Relaxed surfaces of KNiSbMnO6 (P6322)

Miller indices refer to the conventional cell with roughly a = 5.2 Å, c = 12.6 Å. A slab's termination, or an adsorbate's site, needn't be the most stable one. Unless it was free, the lattice is the bulk crystal's, which may come from another functional.

A (0001) slab (4 K, 4 Mn, 4 Ni, 24 O and 4 Sb atoms), relaxed in r2SCAN+U:
40
Lattice="5.1565 0 0 0 8.9313 0 0 0 28.3232" pbc="T T F"
K 5.127 0.037 8.094
O 3.538 2.87 9.946
O 0.748 4.403 9.931
O 3.447 6.099 9.928
O 0.869 1.549 9.989
O 0.938 7.42 9.967
O 3.359 8.89 9.983
Ni 2.576 4.459 10.852
Sb 5.153 5.942 10.945
Sb 2.585 1.491 11.022
Mn 5.151 2.978 10.966
Mn 2.587 7.433 10.988
Ni 0.007 8.926 11.065
O 4.301 1.588 12.035
O 1.641 2.955 11.977
O 4.357 4.415 11.953
O 1.72 6.03 11.952
O 4.216 7.365 12.01
O 1.821 8.878 12.034
K 2.582 4.48 14.099
K 0.003 8.917 14.225
O 4.218 1.511 16.346
O 1.722 2.877 16.288
O 4.398 4.518 16.29
O 1.637 6.032 16.313
O 1.777 0.051 16.37
O 4.297 7.367 16.371
Sb 0.006 2.974 17.301
Ni 2.584 4.471 17.259
Mn 0.008 5.963 17.335
Mn 2.572 1.488 17.357
Sb 2.574 7.455 17.378
Ni 5.153 0.006 17.472
O 3.446 2.917 18.334
O 0.78 4.507 18.34
O 3.325 0.062 18.392
O 0.958 1.596 18.377
O 3.515 5.977 18.356
O 0.868 7.298 18.396
K 2.548 4.428 20.23

A (11-22) slab (10 K, 10 Mn, 10 Ni, 60 O and 10 Sb atoms), relaxed in r2SCAN+U:
100
Lattice="8.9313 0 0 0 13.7655 0 0 0 27.6326" pbc="T T F"
O 1.543 0.649 7.718
O 4.543 0.167 7.901
O 7.286 0.365 7.899
K 7.707 11.48 8.073
O 3.003 9.064 8.405
O 6.178 9.131 8.625
O 0.006 9.249 8.735
Sb 2.98 0.732 8.933
Ni 8.914 0.846 8.917
Mn 5.965 0.724 8.959
Ni 4.556 7.961 9.015
Sb 1.551 8.108 9.158
Mn 7.481 8.118 9.189
O 0.072 6.804 9.346
O 6.158 6.738 9.473
O 2.968 6.7 9.567
O 4.435 1.572 9.996
O 7.324 1.551 10.149
O 1.535 1.487 10.216
O 5.984 13.088 10.189
K 4.307 10.778 10.253
O 2.85 13.042 10.259
O 0.01 13.084 10.316
K 0.061 3.771 10.681
O 7.485 8.283 11.034
O 4.494 8.2 11.096
O 1.66 8.298 11.117
Mn 1.469 0.001 11.39
Ni 4.436 0.012 11.399
Sb 7.438 0.039 11.416
Sb 6.007 6.937 11.429
Ni 0.082 6.959 11.435
Mn 3.048 6.976 11.429
O 1.65 5.702 11.841
O 4.474 5.723 11.765
O 7.466 5.659 11.915
O 0.043 0.71 12.49
K 4.436 3.032 12.453
O 5.978 0.635 12.64
O 2.862 0.651 12.558
O 1.515 12.238 12.584
O 7.332 12.231 12.648
K 0.034 9.918 12.683
O 4.494 12.189 12.73
O 6.123 7.245 13.402
O 3.001 7.283 13.353
O 0.024 7.216 13.505
Sb 1.571 5.978 13.816
Ni 4.53 5.978 13.816
Mn 7.512 5.978 13.816
Sb 2.954 12.861 13.816
Mn 5.932 12.861 13.816
Ni 8.919 12.861 13.816
O 0.024 4.74 14.128
O 6.123 4.711 14.23
O 3.001 4.673 14.279
K 0.034 2.038 14.949
O 4.494 13.533 14.903
O 5.978 11.321 14.993
O 1.515 13.484 15.049
O 7.332 13.49 14.984
O 0.043 11.246 15.142
O 2.862 11.305 15.074
K 4.436 8.924 15.18
O 7.466 6.297 15.718
O 1.65 6.254 15.792
O 4.474 6.233 15.868
Ni 0.082 4.997 16.198
Mn 3.048 4.98 16.203
Sb 6.007 5.019 16.203
Ni 4.436 11.944 16.234
Sb 7.438 11.917 16.216
Mn 1.469 11.955 16.242
O 1.66 3.658 16.516
O 4.494 3.756 16.536
O 7.485 3.673 16.599
K 0.061 8.185 16.952
O 0.01 12.637 17.316
K 4.307 1.178 17.379
O 1.535 10.469 17.417
O 5.984 12.634 17.444
O 2.85 12.68 17.373
O 7.324 10.405 17.483
O 4.435 10.384 17.637
O 2.968 5.256 18.066
O 6.158 5.218 18.16
O 0.072 5.152 18.287
Mn 7.481 3.838 18.443
Sb 1.551 3.848 18.475
Ni 4.556 3.995 18.618
Ni 8.914 11.11 18.716
Sb 2.98 11.224 18.699
Mn 5.965 11.233 18.673
O 0.006 2.707 18.898
O 6.178 2.825 19.008
O 3.003 2.892 19.227
K 7.707 0.476 19.56
O 7.286 11.591 19.733
O 4.543 11.789 19.732
O 1.543 11.307 19.914

A (11-21) slab (10 K, 10 Mn, 10 Ni, 60 O and 10 Sb atoms, net moment 0.1 μB), relaxed in r2SCAN+U with the first 40 atoms held:
100
Lattice="8.9313 0 0 4.4657 13.021 0 0 0 28.7788" pbc="T T F"
O 11.856 9.037 11.975
K 4.466 4.724 12.064
O 6.052 9.022 12.051
O 8.886 9.004 12.14
O 8.976 2.443 12.392
O 2.879 2.425 12.481
O 6.007 2.409 12.557
Ni 4.466 7.851 12.696
Mn 7.443 7.851 12.696
Sb 10.42 7.851 12.696
O 1.541 0.272 12.834
O 7.345 0.257 12.911
O 4.511 0.239 13
O 6.052 6.681 13.341
O 8.886 6.699 13.251
K 4.466 10.979 13.328
O 2.925 6.665 13.417
Sb 2.977 1.086 13.96
Mn 5.954 1.086 13.96
Ni 8.931 1.086 13.96
O 7.39 8.527 14.502
K 8.931 4.213 14.591
O 10.518 8.511 14.578
O 4.421 8.493 14.668
O 4.511 1.932 14.919
O 7.345 1.914 15.008
O 1.541 1.899 15.085
Mn 2.977 7.341 15.223
Sb 5.954 7.341 15.223
Ni 8.931 7.341 15.223
O 7.345 12.768 15.438
O 10.472 12.783 15.362
O 4.511 12.749 15.527
O 4.421 6.188 15.779
O 7.39 6.155 15.944
O 10.518 6.17 15.868
K 8.931 10.468 15.855
Mn 1.489 0.575 16.487
Ni 4.466 0.575 16.487
Sb 7.443 0.575 16.487
O 1.558 1.613 7.698
O 7.301 1.324 7.934
O 4.549 1.161 7.953
K 12.182 11.753 8.632
Ni 8.926 2.004 8.849
Sb 2.992 1.899 8.885
Mn 5.976 1.866 8.908
O 7.381 9.298 9.29
O 10.565 9.407 9.49
O 4.391 9.495 9.543
O 4.455 2.894 9.788
O 1.549 2.849 10.027
O 7.333 2.876 9.951
Ni 8.941 8.399 10.134
Mn 2.933 8.493 10.209
Sb 5.94 8.457 10.188
O 5.987 0.682 10.35
O 2.868 0.676 10.429
O 8.96 0.711 10.474
O 4.457 7.227 10.642
K 8.939 4.928 10.831
O 10.51 7.207 10.805
O 7.393 7.178 10.875
K 8.677 11.428 10.881
Mn 1.489 1.571 11.429
Ni 4.453 1.591 11.437
Sb 7.445 1.584 11.442
O 2.925 8.03 16.993
K 4.459 3.73 17.147
O 6.037 8.024 17.083
O 8.876 8.002 17.151
O 8.982 1.445 17.41
O 2.878 1.502 17.456
O 5.979 1.467 17.543
Mn 7.44 6.847 17.77
Ni 4.474 6.858 17.759
Sb 10.397 6.87 17.761
O 6.023 12.36 17.937
O 11.807 12.332 18.001
K 4.49 9.98 18.233
O 8.928 12.335 18.15
O 6.047 5.633 18.325
O 8.874 5.718 18.324
O 2.947 5.652 18.407
Sb 3.001 0.336 19.036
Mn 5.991 0.351 19.034
Ni 8.925 0.232 19.059
O 7.351 7.493 19.524
O 10.546 7.506 19.607
O 4.471 7.456 19.749
O 7.319 0.871 20.016
O 4.55 1.049 19.982
O 1.544 0.742 20.181
Mn 2.934 6.181 20.2
Sb 5.929 6.179 20.222
Ni 8.937 6.378 20.308
K 8.928 3.102 20.798
O 4.381 5.184 20.854
O 10.531 5.377 20.959
O 7.4 5.428 21.155

A (11-20) slab (8 K, 8 Mn, 8 Ni, 48 O and 8 Sb atoms), relaxed in r2SCAN+U with the first 32 atoms held:
80
Lattice="8.9313 0 0 0 12.7632 0 0 0 25.1784" pbc="T T F"
O 0.045 2.171 10.527
O 8.886 10.592 10.527
K 4.466 0 11.3
Mn 1.489 3.191 11.3
Ni 4.466 3.191 11.3
Sb 7.443 3.191 11.3
K 4.466 6.382 11.3
Sb 1.489 9.572 11.3
Ni 4.466 9.572 11.3
Mn 7.443 9.572 11.3
O 0.045 4.211 12.073
O 8.886 8.553 12.073
O 2.879 4.211 12.164
O 6.007 4.211 12.242
O 2.925 8.553 12.242
O 6.052 8.553 12.164
O 1.541 2.171 12.937
O 7.39 10.592 12.937
O 7.345 2.171 13.015
O 1.586 10.592 13.015
O 4.511 2.171 13.106
O 4.421 10.592 13.106
K 0 0 13.878
Ni 0 3.191 13.878
Sb 2.977 3.191 13.878
Mn 5.954 3.191 13.878
K 0 6.382 13.878
Ni 0 9.572 13.878
Mn 2.977 9.572 13.878
Sb 5.954 9.572 13.878
O 4.511 4.211 14.651
O 4.421 8.553 14.651
K 0 0 7.62
O 1.541 2.384 7.695
O 7.391 10.378 7.695
O 4.551 2.106 7.942
O 7.321 2.299 7.872
O 1.611 10.463 7.872
O 4.38 10.656 7.942
Ni 8.922 3.117 8.701
Ni 0.008 9.645 8.701
Sb 3 2.972 8.751
Mn 5.989 2.968 8.753
Mn 2.942 9.795 8.753
Sb 5.931 9.79 8.751
O 4.458 4.141 9.429
O 4.473 8.622 9.429
O 7.336 4.18 9.591
O 1.595 8.583 9.592
O 1.564 4.157 9.659
O 7.367 8.606 9.659
K 0 6.381 10.002
O 5.977 2.123 10.413
O 2.954 10.64 10.412
O 2.878 2.102 10.512
O 6.053 10.661 10.512
O 7.344 4.28 14.666
O 1.588 8.484 14.667
O 1.512 4.258 14.766
O 7.42 8.505 14.766
K 4.465 0.001 15.176
O 6.03 2.225 15.52
O 2.902 10.539 15.519
O 2.87 2.202 15.587
O 6.061 10.562 15.587
O 8.924 2.24 15.749
O 0.007 10.523 15.749
Mn 1.523 3.414 16.425
Sb 7.466 3.409 16.427
Sb 1.465 9.354 16.427
Mn 7.408 9.35 16.425
Ni 4.457 3.264 16.477
Ni 4.474 9.5 16.477
O 0.085 4.275 17.237
O 8.846 8.489 17.237
O 2.855 4.083 17.306
O 6.076 8.681 17.306
O 6.006 3.997 17.483
O 2.925 8.766 17.483
K 4.466 6.382 17.559
